Relaxed structures from a DFT study of an N vacancy near the interface of Si4O5N2 on Si(001)

They can include metastable forms and reference structures, such as a clean host or a free molecule. Learned potentials proposed many of the starting structures, and made any amorphous part.

A periodic cell (H6N21O54Si154, charge -1), relaxed in r2SCAN:
235
Lattice="11.5491 0 0 0 11.5491 0 -0.5436 -0.5228 28.8671" pbc="T T T"
O 10.904 7.287 0.139
O 3.3 11.321 0.322
O 0.393 11.351 0.297
Si 10.297 11.416 0.496
Si 9.299 3.839 0.552
O 5.152 6.029 0.59
Si 4.572 7.539 0.646
Si 4.945 11.252 0.617
Si 2.195 3.565 0.652
Si 5.192 3.287 0.813
Si 9.464 7.446 0.985
Si 2.273 7.588 1.019
Si 1.843 11.352 1.119
Si 9.566 1.789 1.811
O 5.561 8.079 1.825
Si 5.474 5.235 2.033
Si 1.798 5.526 2.03
Si 9.556 9.575 1.961
Si 5.487 1.461 2.126
Si 1.841 1.829 2.232
Si 9.382 5.514 2.215
Si 5.538 9.668 2.283
Si 1.821 9.425 2.382
Si 7.585 1.718 3.265
Si 11.359 1.855 3.417
Si 7.396 5.598 3.415
Si 11.404 5.555 3.431
Si 7.619 9.651 3.395
Si 3.656 5.557 3.511
Si 11.342 9.454 3.521
Si 3.703 1.722 3.632
Si 3.695 9.566 3.742
Si 7.501 3.645 4.742
Si 7.505 7.604 4.707
Si 7.587 -0.066 4.83
Si 11.362 7.495 4.819
Si 11.373 11.446 4.799
Si 3.707 3.682 4.923
Si 11.385 3.698 4.868
Si 3.707 7.512 4.879
Si 3.651 11.448 5.06
Si 9.414 7.529 6.144
Si 9.484 -0.107 6.207
Si 5.65 3.668 6.231
Si 9.421 3.695 6.174
Si 1.745 7.53 6.196
Si 5.649 7.552 6.192
Si 5.662 11.429 6.245
Si 1.683 -0.115 6.276
Si 1.755 3.676 6.251
Si 9.455 9.473 7.522
Si 1.741 1.781 7.646
Si 5.632 1.771 7.627
Si 9.464 1.791 7.592
Si 1.756 5.625 7.59
Si 5.659 5.625 7.566
Si 9.427 5.626 7.55
Si 1.728 9.467 7.555
Si 5.629 9.474 7.567
Si 3.708 5.632 8.933
Si 11.364 5.629 8.937
Si 3.669 9.48 8.901
Si 7.55 9.483 8.927
Si 11.371 9.478 8.916
Si 3.693 1.763 8.98
Si 7.549 1.76 8.975
Si 11.375 1.778 8.986
Si 7.546 5.629 8.964
Si -0.161 -0.174 10.331
Si 3.688 -0.186 10.318
Si 7.542 -0.171 10.343
Si -0.165 3.703 10.317
Si 3.698 3.709 10.32
Si 7.539 3.691 10.305
Si -0.162 7.581 10.289
Si 3.679 7.576 10.294
Si 7.549 7.578 10.303
Si 5.61 7.631 11.65
Si 1.78 -0.191 11.704
Si 5.598 -0.182 11.706
Si 9.472 -0.174 11.709
Si 1.765 3.693 11.686
Si 5.63 3.71 11.682
Si 9.454 3.66 11.651
Si 1.751 7.546 11.684
Si 9.481 7.608 11.652
Si 9.502 5.631 12.886
Si 1.779 1.75 13.046
Si 5.597 1.762 13.033
Si 5.617 5.703 12.957
Si 9.462 1.756 13.057
Si 1.72 5.615 13.057
Si 1.796 9.44 13.11
Si 9.455 9.478 13.12
Si 5.647 9.481 13.151
Si 7.615 5.802 14.189
Si 3.707 5.666 14.335
Si -0.143 1.723 14.407
Si 7.509 1.738 14.393
Si 3.696 1.806 14.437
Si -0.271 5.496 14.386
Si -0.15 9.402 14.458
Si 3.719 9.429 14.534
Si 7.572 9.558 14.585
Si 7.449 3.863 15.386
Si -0.202 7.416 15.738
Si -0.172 -0.204 15.789
Si 3.723 -0.124 15.799
Si -0.294 3.578 15.845
Si 3.63 3.793 15.759
Si 7.678 7.536 15.809
Si 3.749 7.455 15.897
Si 7.615 -0.036 16.04
Si 5.664 4.41 16.79
Si 1.75 0.171 17.026
H 1.762 1.668 17.04
Si 9.071 3.411 16.977
Si 5.79 6.772 16.975
Si 1.704 6.861 16.968
Si 1.697 4.339 17.053
Si 5.546 -0.09 17.298
Si 9.57 7.42 17.305
Si 9.663 0.009 17.419
O 7.997 2.115 17.441
O 5.311 10.065 18.193
O 6.099 3.858 18.305
O 1.419 7.818 18.282
N 5.541 1.274 18.436
N 9.334 4.078 18.423
O 10.248 1.175 18.469
Si 6.845 2.435 18.542
O 1.991 3.673 18.532
O 9.5 10.342 18.471
O 6.184 6.921 18.567
Si 9.656 5.622 18.77
Si 9.382 8.925 19.233
Si 1.828 -0.069 19.365
O -0.349 5.78 19.372
O 3.449 8.64 19.627
Si 4.427 9.929 19.57
N 3.529 -0.137 19.659
Si 1.845 8.365 19.734
Si 4.486 1.295 19.807
N 1.024 1.471 19.944
Si 7.16 7.113 19.85
N 7.785 8.734 19.86
Si 10.842 1.315 19.994
O 7.416 2.257 20.035
Si 1.884 3.034 20.02
N 1.195 9.972 20.049
N 8.579 6.131 20.055
N 3.441 2.517 20.586
O 10.377 8.951 20.598
O 7.584 -0.276 20.83
O 10.574 -0.054 20.817
Si 0.442 5.777 20.769
O 1.43 7.131 20.768
O 5.445 9.737 20.809
O 10.164 2.449 20.928
O 1.264 4.318 20.909
H 6.232 6.931 20.968
Si 7.057 9.761 21.006
Si -0.146 10.146 21.102
Si 7.037 1.204 21.219
N 5.354 1.178 21.344
Si 9.04 5.715 21.638
N 10.76 5.898 22.001
H 2.91 0.51 22.108
Si 3.865 1.619 22.081
O 8.64 4.209 22.096
Si 9.23 2.718 22.232
O 7.949 1.73 22.446
O 7.379 9.244 22.527
O 8.112 6.675 22.566
O 0.459 10.332 22.626
O 5.641 7.464 23.346
Si 7.24 7.818 23.278
O 10.099 2.52 23.581
O 3.922 2.058 23.656
H 1.337 4.839 23.669
Si 10.948 6.16 23.687
O 10.768 7.746 24.057
Si 0.956 10.886 24.099
H 7.056 4.402 24.303
N 0.85 5.468 24.293
O 3.219 8.103 24.317
O 2.46 -0.055 24.35
O -0.004 0.56 24.538
O 9.653 5.526 24.455
Si 4.703 7.529 24.662
Si 3.541 1.036 24.905
Si 10.456 1.689 24.911
N 7.824 7.759 24.898
N 7.103 4.956 25.148
N 0.858 9.491 25.094
O 4.598 6.038 25.342
Si 8.38 6.093 25.285
Si 10.887 8.756 25.322
O 4.872 0.256 25.412
O 9.774 9.921 25.431
Si 2.181 8.514 25.518
O 9.195 0.935 25.603
N 5.365 8.626 25.811
Si 1.341 5.557 25.941
O 11.02 2.763 25.973
Si 7.049 8.837 26.014
N 7.257 10.562 26.01
O 3.012 1.95 26.136
Si 5.726 5.153 26.142
O 1.806 7.086 26.201
Si 8.886 11.027 26.236
O 2.471 4.48 26.381
Si 5.908 -0.079 26.634
O 2.943 9.389 26.635
O 10.876 7.92 26.705
N 5.087 3.682 26.777
N 8.858 6.163 26.919
Si 3.392 3.293 27
N -0.005 5.258 26.984
Si 4.435 9.106 27.159
O 6.465 1.304 27.277
Si -0.398 3.617 27.329
O 6.282 6.039 27.398
Si 10.448 6.513 27.4
O 7.445 8.387 27.534
O 9.213 11.015 27.832
Si 6.068 2.759 27.909
Si 7.618 6.801 27.925
N 5.086 10.541 27.871
O 0.714 2.847 28.205
O 4.355 7.893 28.209
O 9.877 3.597 28.294
O 7.425 3.439 28.468
H 1.205 7.302 28.531
N 3.185 2.996 28.721

A periodic cell (H6N21O54Si154, charge -1), relaxed in r2SCAN:
235
Lattice="11.5491 0 0 0 11.5491 0 -0.5436 -0.5228 28.8671" pbc="T T T"
O 10.911 7.272 0.152
O 3.31 11.33 0.318
O 0.403 11.353 0.291
Si 10.307 11.418 0.498
Si 9.303 3.84 0.555
O 5.16 6.027 0.588
Si 4.952 11.256 0.626
Si 2.196 3.564 0.655
Si 4.579 7.536 0.65
Si 5.195 3.287 0.823
Si 9.469 7.443 0.994
Si 2.277 7.589 1.007
Si 1.852 11.355 1.117
Si 9.563 1.79 1.803
O 5.551 8.072 1.842
Si 5.476 5.237 2.037
Si 1.796 5.53 2.022
Si 9.557 9.575 1.952
Si 5.488 1.461 2.132
Si 1.839 1.831 2.229
Si 9.383 5.513 2.218
Si 5.536 9.665 2.288
Si 1.822 9.425 2.372
Si 7.587 1.722 3.259
Si 11.352 1.861 3.406
Si 7.396 5.602 3.414
Si 11.403 5.563 3.425
Si 7.622 9.65 3.384
Si 3.652 5.563 3.506
Si 11.34 9.453 3.507
Si 3.698 1.727 3.628
Si 3.689 9.569 3.739
Si 7.496 3.649 4.736
Si 7.5 7.609 4.705
Si 7.586 -0.068 4.812
Si 11.355 7.501 4.816
Si 11.358 11.447 4.776
Si 3.698 3.688 4.916
Si 11.375 3.706 4.855
Si 3.698 7.516 4.878
Si 3.64 11.451 5.05
Si 9.406 7.535 6.143
Si 9.476 -0.105 6.193
Si 1.74 3.685 6.233
Si 5.643 3.674 6.217
Si 9.413 3.703 6.165
Si 1.734 7.536 6.193
Si 5.641 7.559 6.188
Si 1.661 11.435 6.246
Si 5.661 11.428 6.213
Si 9.417 5.631 7.546
Si 1.706 9.482 7.538
Si 9.441 9.483 7.517
Si 1.712 1.78 7.603
Si 5.627 1.764 7.587
Si 9.451 1.794 7.572
Si 1.741 5.626 7.581
Si 5.644 5.627 7.555
Si 5.616 9.491 7.551
Si 3.671 1.748 8.897
Si 7.534 1.765 8.948
Si 3.695 5.629 8.921
Si 11.352 5.635 8.935
Si 3.648 9.506 8.874
Si 7.532 9.498 8.917
Si 11.355 9.491 8.913
Si 11.36 1.786 8.964
Si 7.529 5.633 8.956
Si 3.668 3.655 10.246
Si 3.654 7.602 10.25
Si -0.178 -0.152 10.322
Si 7.524 -0.15 10.332
Si 3.656 -0.149 10.288
Si -0.179 3.701 10.304
Si 7.517 3.685 10.288
Si -0.175 7.592 10.281
Si 7.526 7.588 10.283
Si 1.772 3.672 11.634
Si 5.573 3.659 11.612
Si 9.433 3.672 11.633
Si 1.754 7.559 11.649
Si 9.456 7.608 11.627
Si 5.57 7.65 11.603
Si 1.76 -0.15 11.697
Si 5.562 -0.146 11.671
Si 9.456 -0.141 11.703
Si 5.465 5.663 12.805
Si 9.445 5.641 12.872
Si 1.725 5.594 12.959
Si 1.733 1.782 13.076
Si 5.583 1.762 13.051
Si 9.441 1.783 13.075
Si 1.81 9.467 13.067
Si 5.613 9.523 13.094
Si 9.449 9.495 13.083
Si 7.433 5.767 14.006
Si 11.274 5.536 14.309
Si 3.662 5.677 14.296
Si 7.509 1.739 14.45
Si 3.67 1.827 14.443
Si -0.133 9.456 14.397
Si -0.198 1.774 14.478
Si 3.718 9.461 14.522
Si 7.536 9.626 14.503
Si 7.372 3.896 15.347
Si 7.458 7.545 15.529
Si -0.066 7.465 15.604
Si 3.608 3.824 15.748
Si -0.177 -0.206 15.8
Si 3.747 -0.095 15.813
Si -0.291 3.703 15.864
Si 3.737 7.472 15.867
Si 7.648 -0.074 16.095
Si 9.442 6.545 16.084
Si 5.617 4.451 16.811
Si 9.074 3.94 16.879
Si 1.759 0.16 17.026
Si 5.769 6.799 16.951
Si 1.712 6.884 16.968
H 1.756 1.656 17.084
Si 1.702 4.383 17.062
Si 5.593 -0.04 17.311
Si 9.726 -0.261 17.497
N 9.26 5.564 17.528
O 8.322 2.793 17.872
O 5.365 10.107 18.2
O 1.385 7.816 18.3
O 9.746 9.876 18.349
O 6.012 3.956 18.369
N 5.659 1.338 18.452
O 1.967 3.681 18.54
O 6.229 6.998 18.524
O 10.156 0.895 18.612
Si 6.892 2.618 18.643
Si 9.733 6.337 18.95
Si 1.847 -0.084 19.36
O 11.167 5.685 19.413
Si 9.518 8.683 19.449
N 3.565 -0.123 19.627
O 3.456 8.651 19.595
Si 4.456 9.932 19.553
Si 1.854 8.36 19.739
Si 4.53 1.309 19.799
N 1.01 1.449 19.943
Si 7.118 7.068 19.878
Si 1.881 3.013 20.014
N 7.859 8.653 19.955
Si 10.837 1.221 20.065
N 8.489 5.971 20.1
N 1.214 9.968 20.084
O 7.349 2.36 20.167
N 3.446 2.501 20.577
O 7.58 -0.277 20.783
Si 0.45 5.745 20.806
O 1.428 7.107 20.765
O 10.442 8.93 20.83
O 5.476 9.696 20.786
O 10.11 2.422 20.884
O 1.259 4.287 20.927
O 10.62 -0.077 21.002
H 6.144 6.872 20.953
Si 7.086 9.745 21.013
Si -0.063 10.133 21.223
Si 7.024 1.186 21.254
N 5.342 1.136 21.364
Si 9.01 5.648 21.694
N 10.743 5.877 22.015
H 2.865 0.507 22.108
Si 3.848 1.594 22.078
O 8.636 4.149 22.181
Si 9.235 2.655 22.251
O 7.97 1.648 22.485
O 7.385 9.257 22.549
O 8.087 6.655 22.577
O 0.604 10.31 22.701
Si 7.245 7.823 23.296
O 5.646 7.475 23.356
O 3.926 2.045 23.648
O 10.166 2.454 23.551
H 1.246 4.72 23.726
Si 10.957 6.163 23.703
O 10.81 7.749 24.07
Si 1.027 10.876 24.18
H 7.067 4.399 24.311
N 0.861 5.463 24.295
O 3.228 8.106 24.342
O 2.53 -0.08 24.404
O 9.653 5.535 24.457
O 0.06 0.551 24.588
Si 4.714 7.533 24.679
Si 3.588 1.043 24.925
Si 10.499 1.669 24.92
N 7.84 7.76 24.906
N 7.109 4.957 25.152
N 0.881 9.488 25.164
Si 8.384 6.092 25.301
Si 10.909 8.752 25.348
O 4.932 0.286 25.42
O 4.608 6.04 25.351
O 9.793 9.916 25.429
O 9.225 0.926 25.595
Si 2.201 8.5 25.558
N 5.385 8.632 25.82
O 11.036 2.775 25.958
Si 1.345 5.545 25.951
Si 7.068 8.841 26.025
N 7.281 10.564 26.019
O 3.037 1.95 26.145
Si 5.733 5.152 26.151
O 1.813 7.069 26.214
Si 8.91 11.023 26.238
O 2.477 4.468 26.378
Si 5.943 -0.071 26.657
O 10.878 7.908 26.721
O 2.967 9.371 26.672
N 5.097 3.682 26.785
N 8.864 6.155 26.93
Si 3.404 3.294 27.014
N 0.001 5.248 26.994
Si 4.468 9.106 27.178
O 6.5 1.311 27.301
Si -0.392 3.607 27.333
O 6.292 6.044 27.399
Si 10.454 6.5 27.415
O 7.463 8.387 27.541
O 9.234 11.018 27.83
Si 6.078 2.764 27.926
Si 7.626 6.799 27.937
N 5.109 10.548 27.881
O 0.722 2.835 28.2
O 4.4 7.89 28.223
O 9.875 3.573 28.282
O 7.425 3.466 28.479
H 1.207 7.308 28.521
N 3.19 2.999 28.727

A periodic cell (H6N21O54Si154, charge +3), relaxed in r2SCAN:
235
Lattice="11.5491 0 0 0 11.5491 0 -0.5436 -0.5228 28.8671" pbc="T T T"
O 10.914 7.334 0.181
O 0.385 11.35 0.32
O 3.297 11.326 0.354
Si 10.287 11.439 0.475
Si 2.183 3.548 0.617
Si 9.289 3.865 0.589
O 5.134 6.019 0.602
Si 4.567 7.536 0.647
Si 4.942 11.262 0.623
Si 5.19 3.278 0.817
Si 9.466 7.46 1.012
Si 2.265 7.585 1.01
Si 1.833 11.349 1.126
Si 9.544 1.799 1.821
O 5.566 8.084 1.817
Si 5.458 5.235 2.043
Si 1.776 5.518 2.022
Si 9.523 9.596 1.964
Si 5.483 1.464 2.153
Si 1.815 1.838 2.24
Si 9.359 5.534 2.253
Si 5.524 9.658 2.304
Si 1.796 9.405 2.391
Si 7.576 1.72 3.275
Si 11.335 1.86 3.413
Si 7.371 5.605 3.43
Si 11.39 5.55 3.427
Si 7.601 9.66 3.407
Si 3.627 5.54 3.501
Si 11.31 9.469 3.51
Si 3.681 1.719 3.624
Si 3.664 9.553 3.743
Si 7.481 3.651 4.747
Si 7.48 7.612 4.715
Si 7.57 -0.063 4.837
Si 11.342 7.499 4.811
Si 11.347 11.447 4.798
Si 3.68 3.677 4.927
Si 11.36 3.704 4.872
Si 3.683 7.493 4.88
Si 3.63 11.434 5.058
Si 9.391 7.53 6.134
Si 9.46 -0.105 6.206
Si 1.729 3.674 6.24
Si 5.628 3.662 6.22
Si 9.399 3.695 6.17
Si 1.717 7.531 6.183
Si 5.623 7.55 6.187
Si 5.643 11.426 6.23
Si 1.651 11.433 6.257
Si 9.406 5.626 7.538
Si 1.7 9.468 7.535
Si 9.433 9.473 7.51
Si 1.711 1.776 7.621
Si 5.605 1.765 7.606
Si 9.44 1.793 7.582
Si 1.726 5.622 7.575
Si 5.623 5.619 7.553
Si 5.6 9.477 7.553
Si 3.662 1.745 8.932
Si 7.52 1.753 8.948
Si 3.677 5.628 8.914
Si 7.517 5.625 8.941
Si 11.337 5.627 8.921
Si 3.635 9.488 8.869
Si 7.523 9.482 8.905
Si 11.342 9.479 8.899
Si 11.35 1.771 8.962
Si 3.639 7.589 10.246
Si -0.183 -0.17 10.307
Si 3.642 -0.181 10.285
Si 7.509 -0.168 10.314
Si -0.185 3.693 10.29
Si 3.657 3.675 10.261
Si 7.501 3.682 10.272
Si -0.183 7.577 10.262
Si 7.514 7.573 10.269
Si 9.424 3.638 11.609
Si 1.75 3.652 11.646
Si 5.575 3.684 11.625
Si 9.45 7.597 11.613
Si 5.565 7.656 11.596
Si 1.747 -0.189 11.691
Si 5.55 -0.177 11.657
Si 9.444 -0.168 11.671
Si 1.731 7.55 11.652
Si 9.474 5.609 12.83
Si 5.506 5.699 12.835
Si 5.537 1.749 12.998
Si 9.43 1.748 13.038
Si 1.741 5.586 12.965
Si 1.733 1.737 13.056
Si 1.778 9.443 13.084
Si 5.597 9.508 13.105
Si 9.434 9.48 13.059
Si 7.498 5.78 14.015
Si -0.227 5.436 14.257
Si 3.678 5.675 14.322
Si -0.201 1.683 14.437
Si 7.457 1.713 14.355
Si 3.66 1.806 14.442
Si -0.186 9.385 14.407
Si 3.691 9.439 14.52
Si 7.547 9.599 14.503
Si 7.307 3.857 15.237
Si -0.174 7.344 15.565
Si 7.518 7.529 15.585
Si -0.216 -0.272 15.81
Si 3.701 -0.126 15.803
Si -0.239 3.595 15.814
Si 3.626 3.805 15.752
Si 3.703 7.475 15.893
Si 7.596 -0.034 16.025
Si 9.073 3.786 16.667
Si 5.648 4.445 16.811
Si 9.436 7.022 16.829
Si 5.763 6.805 16.946
Si 1.711 0.171 17.012
H 1.694 1.67 17.01
Si 1.643 6.904 16.963
Si 1.724 4.384 17.077
Si 5.551 -0.07 17.281
N 9.246 5.309 17.416
Si 9.647 0.001 17.475
O 8.289 2.617 17.602
O 1.266 7.886 18.246
O 6.134 3.928 18.341
O 5.366 10.124 18.262
N 5.613 1.348 18.354
O 10.272 1.164 18.496
Si 6.929 2.518 18.493
O 2.063 3.714 18.547
O 6.297 7.037 18.488
O 9.346 10.315 18.565
Si 9.711 6.096 18.833
Si 1.797 -0.006 19.347
O 11.164 5.632 19.405
O 3.328 8.725 19.517
Si 4.337 9.986 19.531
N 3.515 -0.052 19.573
Si 4.545 1.34 19.74
Si 1.724 8.434 19.696
N 1.067 1.551 19.945
O 7.572 2.1 19.921
Si 7.139 7.075 19.868
Si 10.895 1.456 19.987
Si 1.98 3.086 20.045
Si 8.943 9.786 20.013
N 8.559 6.075 20.08
N 7.644 8.718 20.116
N 1.093 10.05 20.085
N 3.54 2.527 20.598
O 1.329 7.189 20.721
O 10.203 2.651 20.837
Si 0.444 5.771 20.804
O 7.696 11.039 20.815
O 10.558 0.144 20.88
O 1.336 4.362 20.926
H 6.145 6.763 20.899
O 5.209 9.788 20.899
O 10.148 9.321 21.008
Si 7.155 1.13 21.14
N 5.477 1.118 21.246
Si 6.756 9.652 21.221
Si -0.128 10.364 21.26
Si 9.033 5.714 21.699
N 10.755 5.897 22.025
H 3.074 0.432 22.081
Si 3.991 1.571 22.063
O 8.602 4.205 22.142
Si 9.298 2.746 22.211
O 8.099 1.629 22.334
O 8.095 6.753 22.523
O 7.124 9.271 22.733
O 0.52 10.568 22.715
O 5.613 7.323 23.4
Si 7.181 7.761 23.379
O 10.183 2.492 23.529
O 4.063 2.026 23.622
Si 10.962 6.174 23.726
H 1.245 4.721 23.763
O 10.813 7.758 24.082
Si 1.005 10.988 24.234
N 0.856 5.468 24.324
O 3.22 8.099 24.342
O 2.525 -0.006 24.375
H 7.063 4.375 24.368
O 9.631 5.547 24.439
O 0.071 0.654 24.731
Si 4.681 7.49 24.718
Si 3.621 1.069 24.912
Si 10.446 1.736 24.943
N 7.83 7.736 24.95
N 0.873 9.534 25.121
N 7.104 4.96 25.191
Si 8.391 6.077 25.343
Si 10.903 8.788 25.341
O 4.924 0.278 25.446
O 4.573 6.024 25.431
O 9.783 9.949 25.396
O 9.159 0.948 25.538
Si 2.187 8.54 25.537
N 5.373 8.617 25.827
O 10.868 2.876 25.993
Si 1.348 5.583 25.978
N 7.27 10.553 26.036
O 3.042 2.004 26.094
Si 7.054 8.832 26.055
Si 5.732 5.154 26.195
O 1.785 7.121 26.214
Si 8.893 11.045 26.211
O 2.478 4.511 26.428
O 2.955 9.418 26.647
Si 5.94 -0.078 26.673
O 10.859 7.966 26.731
N 5.104 3.677 26.812
Si 3.406 3.313 27.006
N 0.008 5.301 27.03
N 8.879 6.16 26.965
Si 4.442 9.11 27.17
O 6.502 1.296 27.327
Si -0.418 3.669 27.364
O 6.294 6.038 27.448
Si 10.462 6.556 27.44
O 7.451 8.389 27.574
O 9.25 -0.485 27.804
Si 6.09 2.755 27.931
N 5.097 10.539 27.896
Si 7.628 6.802 27.962
O 0.724 2.841 28.153
O 4.341 7.895 28.216
O 9.928 3.664 28.417
O 7.447 3.453 28.47
H 1.207 7.322 28.524
N 3.187 2.974 28.726

A periodic cell (H6N21O54Si154, charge +3), relaxed in r2SCAN:
235
Lattice="11.5491 0 0 0 11.5491 0 -0.5436 -0.5228 28.8671" pbc="T T T"
O 10.902 7.258 0.158
O 0.389 11.34 0.34
O 3.305 11.324 0.369
Si 9.288 3.833 0.545
Si 10.289 11.412 0.492
Si 2.185 3.543 0.641
O 5.162 6.01 0.611
Si 4.953 11.258 0.612
Si 4.587 7.524 0.653
Si 5.184 3.264 0.8
Si 9.454 7.427 0.979
Si 2.279 7.575 0.998
Si 1.84 11.345 1.135
Si 9.548 1.785 1.821
O 5.55 8.069 1.856
Si 5.473 5.216 2.046
Si 1.79 5.519 2.037
Si 9.533 9.558 1.962
Si 5.49 1.46 2.156
Si 9.376 5.504 2.225
Si 1.825 1.831 2.263
Si 5.531 9.652 2.315
Si 1.808 9.389 2.393
Si 7.584 1.712 3.278
Si 11.337 1.854 3.418
Si 11.395 5.547 3.424
Si 7.394 5.583 3.421
Si 7.613 9.646 3.409
Si 3.643 5.534 3.508
Si 11.319 9.457 3.511
Si 3.694 1.712 3.636
Si 3.668 9.554 3.752
Si 7.492 7.596 4.713
Si 7.576 -0.073 4.84
Si 7.49 3.642 4.752
Si 11.353 7.49 4.818
Si 11.351 11.438 4.801
Si 3.688 3.674 4.936
Si 11.365 3.702 4.874
Si 3.695 7.49 4.887
Si 3.636 11.43 5.072
Si 9.399 7.531 6.139
Si 9.465 -0.106 6.211
Si 1.734 3.675 6.245
Si 5.637 3.663 6.227
Si 9.406 3.695 6.175
Si 1.728 7.531 6.193
Si 5.636 7.55 6.193
Si 5.651 11.425 6.242
Si 1.654 11.434 6.266
Si 9.413 5.626 7.544
Si 1.71 9.47 7.549
Si 9.438 9.474 7.518
Si 1.712 1.78 7.627
Si 5.609 1.769 7.616
Si 9.445 1.794 7.587
Si 1.736 5.62 7.586
Si 5.63 5.619 7.56
Si 5.608 9.477 7.566
Si 3.661 1.764 8.942
Si 3.687 5.631 8.927
Si 7.524 5.63 8.948
Si 11.343 5.633 8.93
Si 3.643 9.499 8.891
Si 7.529 9.489 8.918
Si 11.346 9.486 8.91
Si 7.526 1.761 8.956
Si 11.352 1.781 8.97
Si -0.18 -0.159 10.316
Si 3.651 -0.153 10.301
Si 7.516 -0.157 10.326
Si -0.188 3.7 10.301
Si 3.658 3.688 10.291
Si 7.506 3.688 10.283
Si -0.18 7.584 10.273
Si 3.649 7.59 10.261
Si 7.518 7.577 10.278
Si 9.424 3.645 11.625
Si 5.588 3.679 11.648
Si 9.45 7.608 11.624
Si 5.573 7.657 11.614
Si 1.748 -0.151 11.7
Si 5.56 -0.144 11.675
Si 9.449 -0.147 11.686
Si 1.736 3.677 11.672
Si 1.735 7.569 11.662
Si 9.458 5.62 12.844
Si 5.49 5.692 12.852
Si 1.719 5.619 12.998
Si 1.727 1.771 13.085
Si 5.577 1.764 13.056
Si 9.436 1.764 13.067
Si 1.809 9.472 13.072
Si 5.593 9.527 13.098
Si 9.44 9.494 13.064
Si 7.484 5.732 14.039
Si 11.276 5.46 14.307
Si 3.663 5.678 14.338
Si 7.507 1.714 14.443
Si 3.664 1.812 14.448
Si -0.153 9.458 14.377
Si -0.21 1.73 14.475
Si 3.705 9.474 14.536
Si 7.535 9.644 14.485
Si 7.349 3.858 15.352
Si 7.409 7.567 15.531
Si -0.083 7.442 15.568
Si -0.173 -0.234 15.808
Si 3.737 -0.094 15.826
Si 3.602 3.799 15.756
Si -0.285 3.637 15.888
Si 3.707 7.49 15.887
Si 7.636 -0.076 16.096
Si 9.412 6.982 16.472
Si 5.606 4.428 16.827
Si 9.065 3.916 16.862
Si 1.752 0.148 17.045
Si 5.729 6.781 16.971
Si 1.689 6.857 16.994
H 1.721 1.646 17.057
Si 1.703 4.348 17.089
Si 5.584 -0.042 17.324
N 9.297 5.573 17.448
Si 9.72 -0.27 17.5
O 8.333 2.817 17.883
O 5.368 10.088 18.176
O 1.326 7.815 18.28
O 9.715 9.839 18.303
N 5.659 1.335 18.445
O 6.023 3.95 18.37
O 1.963 3.646 18.546
O 6.25 6.974 18.508
O 10.152 0.88 18.6
Si 6.895 2.605 18.661
Si 9.739 6.263 18.96
Si 1.849 -0.103 19.382
O 11.174 5.64 19.401
Si 9.495 8.682 19.445
O 3.442 8.625 19.524
Si 4.45 9.903 19.532
N 3.571 -0.145 19.604
Si 1.844 8.341 19.727
Si 4.53 1.289 19.809
N 1.006 1.419 19.946
Si 7.114 7.035 19.887
Si 1.881 2.982 20.034
N 7.852 8.618 19.952
Si 10.832 1.195 20.071
N 8.493 5.931 20.08
N 1.217 9.946 20.083
O 7.361 2.33 20.166
N 3.446 2.473 20.58
O 1.428 7.077 20.731
O 7.569 -0.308 20.762
Si 0.454 5.715 20.814
O 10.452 8.891 20.785
O 5.467 9.648 20.758
O 10.108 2.396 20.88
O 1.255 4.259 20.925
H 6.126 6.816 20.939
O 10.598 -0.123 20.971
Si 7.072 9.72 21.016
Si -0.064 10.105 21.223
Si 7.029 1.154 21.26
N 5.346 1.111 21.36
Si 9.011 5.621 21.703
N 10.742 5.862 22.007
H 2.877 0.472 22.1
Si 3.854 1.566 22.09
O 8.629 4.122 22.165
Si 9.235 2.63 22.255
O 7.979 1.613 22.483
O 8.074 6.649 22.537
O 7.374 9.236 22.544
O 0.586 10.287 22.698
Si 7.234 7.801 23.295
O 5.637 7.455 23.352
O 10.171 2.44 23.549
O 3.926 2.018 23.654
Si 10.953 6.146 23.705
H 1.21 4.668 23.75
O 10.803 7.729 24.072
Si 1.018 10.855 24.182
H 7.053 4.367 24.318
N 0.852 5.442 24.297
O 3.219 8.096 24.347
O 2.524 -0.108 24.397
O 9.635 5.514 24.434
O 0.055 0.532 24.589
Si 4.703 7.517 24.674
Si 3.579 1.012 24.926
Si 10.496 1.651 24.918
N 7.834 7.734 24.901
N 7.098 4.934 25.154
N 0.872 9.469 25.168
Si 8.376 6.065 25.296
Si 10.902 8.734 25.35
O 4.922 0.261 25.43
O 4.594 6.027 25.354
O 9.784 9.895 25.435
O 9.22 0.913 25.594
Si 2.192 8.483 25.563
N 5.38 8.614 25.82
O 11.028 2.759 25.96
Si 1.337 5.53 25.952
Si 7.065 8.82 26.02
N 7.278 10.544 26.026
Si 5.721 5.139 26.145
O 3.026 1.919 26.151
O 1.804 7.051 26.222
Si 8.906 11.009 26.23
O 2.462 4.447 26.389
Si 5.944 -0.087 26.651
O 10.869 7.892 26.727
O 2.955 9.347 26.691
N 5.085 3.665 26.785
N 8.857 6.128 26.929
Si 3.394 3.271 26.994
N -0.004 5.231 27.006
Si 4.462 9.088 27.172
O 6.503 1.29 27.308
Si -0.406 3.592 27.327
O 6.275 6.02 27.407
Si 10.445 6.484 27.413
O 7.459 8.366 27.54
O 9.234 11.013 27.833
Si 6.072 2.746 27.904
Si 7.613 6.777 27.921
N 5.1 10.535 27.889
O 0.693 2.81 28.217
O 4.41 7.891 28.245
O 9.862 3.555 28.287
O 7.399 3.455 28.502
H 1.195 7.305 28.522
N 3.177 2.976 28.73
